Relaxed structures: Mo3InS3

One point defect at a time was put into Mo3InS3: S vacancy; Mo-on-In antisite; In interstitial. The perfect cell has 28 atoms. Its lattice was held, and the atoms relaxed.

A neutral S vacancy in Mo3InS3 (P63/m), 28-atom cell, relaxed in r2SCAN:
27
Lattice="8.7169 0 0 -4.3584 7.549 0 0 0 8.8652" pbc="T T T"
S 5.877 0.569 1.108
Mo -0.448 1.413 1.108
S 5.198 4.769 1.108
In -0.042 5.045 1.108
Mo 3.33 6.395 1.108
Mo -2.899 7.255 1.108
In 4.249 2.438 3.179
Mo 7.238 0.321 3.318
Mo 1.038 1.143 3.322
S -0.838 2.732 3.293
S 2.444 5.428 3.349
Mo 4.842 6.104 3.318
S -1.546 6.957 3.291
S 5.923 0.642 5.541
Mo -0.453 1.474 5.541
S 1.938 2.149 5.541
S 5.262 4.825 5.541
In -0.013 5.034 5.541
Mo 3.365 6.433 5.541
Mo -2.839 7.257 5.541
S 2.444 5.428 7.732
Mo 7.238 0.321 7.764
Mo 1.038 1.143 7.759
S -0.838 2.732 7.789
Mo 4.842 6.104 7.763
S -1.546 6.957 7.79
In 4.249 2.438 7.902

A neutral S vacancy in Mo3InS3 (P63/m), 28-atom cell, relaxed in PBEsol:
27
Lattice="8.4126 0 0 -4.2063 7.2855 0 0 0 8.8425" pbc="T T T"
S 5.649 0.642 1.105
Mo -0.401 1.436 1.105
S 4.997 4.538 1.105
In 0.029 4.805 1.105
Mo 3.16 6.156 1.105
Mo -2.726 6.959 1.105
In 3.987 2.372 3.058
Mo 6.941 0.359 3.312
Mo 1.083 1.128 3.315
S -0.771 2.706 3.287
S 2.289 5.231 3.336
Mo 4.671 5.823 3.313
S -1.437 6.632 3.287
S 5.674 0.682 5.527
Mo -0.42 1.492 5.527
S 1.953 2.09 5.527
S 5.054 4.583 5.527
In -0.014 4.862 5.527
Mo 3.187 6.187 5.527
Mo -2.678 6.959 5.527
Mo 6.941 0.359 7.741
Mo 1.083 1.128 7.738
S 2.289 5.231 7.717
Mo 4.671 5.823 7.74
S -0.771 2.706 7.766
S -1.437 6.632 7.766
In 3.987 2.372 7.995

A neutral Mo-on-In antisite in Mo3InS3 (P63/m), 28-atom cell, spin-polarized, relaxed in r2SCAN:
{"group": "P3", "cell": {"a": 8.717, "c": 8.865}, "sites": [["In", "1a", 0, 0, 0.3893], ["In", "1a", 0, 0, 0.9012], ["In", "1c", "2/3", "1/3", 0.5474], ["Mo", "1c", "2/3", "1/3", 0.8765], ["Mo", "3d", 0.1408, 0.5151, 0.1368], ["Mo", "3d", 0.1417, 0.5153, 0.6363], ["Mo", "3d", 0.1802, 0.7057, 0.8913], ["Mo", "3d", 0.1811, 0.7064, 0.3911], ["S", "3d", 0.0507, 0.7454, 0.6392], ["S", "3d", 0.0515, 0.7466, 0.1403], ["S", "3d", 0.4115, 0.0292, 0.8899], ["S", "3d", 0.4118, 0.029, 0.3859]]}

A neutral Mo-on-In antisite in Mo3InS3 (P63/m), 28-atom cell, spin-polarized, relaxed in PBEsol:
{"group": "P3", "cell": {"a": 8.413, "c": 8.842}, "sites": [["In", "1a", 0, 0, 0.3828], ["In", "1a", 0, 0, 0.891], ["In", "1c", "2/3", "1/3", 0.5994], ["Mo", "1c", "2/3", "1/3", 0.9532], ["Mo", "3d", 0.1311, 0.5093, 0.1329], ["Mo", "3d", 0.1327, 0.5097, 0.632], ["Mo", "3d", 0.1745, 0.7094, 0.8869], ["Mo", "3d", 0.1766, 0.7107, 0.3862], ["S", "3d", 0.0447, 0.748, 0.6348], ["S", "3d", 0.0462, 0.7503, 0.1363], ["S", "3d", 0.4167, 0.0377, 0.8826], ["S", "3d", 0.4176, 0.0381, 0.3816]]}

A neutral In interstitial in Mo3InS3 (P63/m), 28-atom cell, spin-polarized, relaxed in r2SCAN:
{"group": "P-6", "cell": {"a": 8.717, "c": 8.865}, "sites": [["In", "1b", 0, 0, 0.5], ["In", "1c", "1/3", "2/3", 0], ["In", "1d", "1/3", "2/3", 0.5], ["In", "2g", 0, 0, 0.1667], ["Mo", "3j", 0.4978, 0.3448, 0], ["Mo", "3k", 0.4969, 0.3436, 0.5], ["Mo", "6l", 0.4853, 0.1646, 0.2501], ["S", "3j", 0.3301, 0.0162, 0], ["S", "3k", 0.3309, 0.0152, 0.5], ["S", "6l", 0.01, 0.6479, 0.2505]]}

A neutral In interstitial in Mo3InS3 (P63/m), 28-atom cell, spin-polarized, relaxed in PBEsol:
{"group": "P-6", "cell": {"a": 8.413, "c": 8.842}, "sites": [["In", "1b", 0, 0, 0.5], ["In", "1c", "1/3", "2/3", 0], ["In", "1d", "1/3", "2/3", 0.5], ["In", "2g", 0, 0, 0.168], ["Mo", "3j", 0.4919, 0.3476, 0], ["Mo", "3k", 0.4903, 0.3451, 0.5], ["Mo", "6l", 0.4762, 0.1592, 0.25], ["S", "3j", 0.3216, 0.0121, 0], ["S", "3k", 0.3253, 0.0094, 0.5], ["S", "6l", 0.021, 0.6505, 0.2508]]}
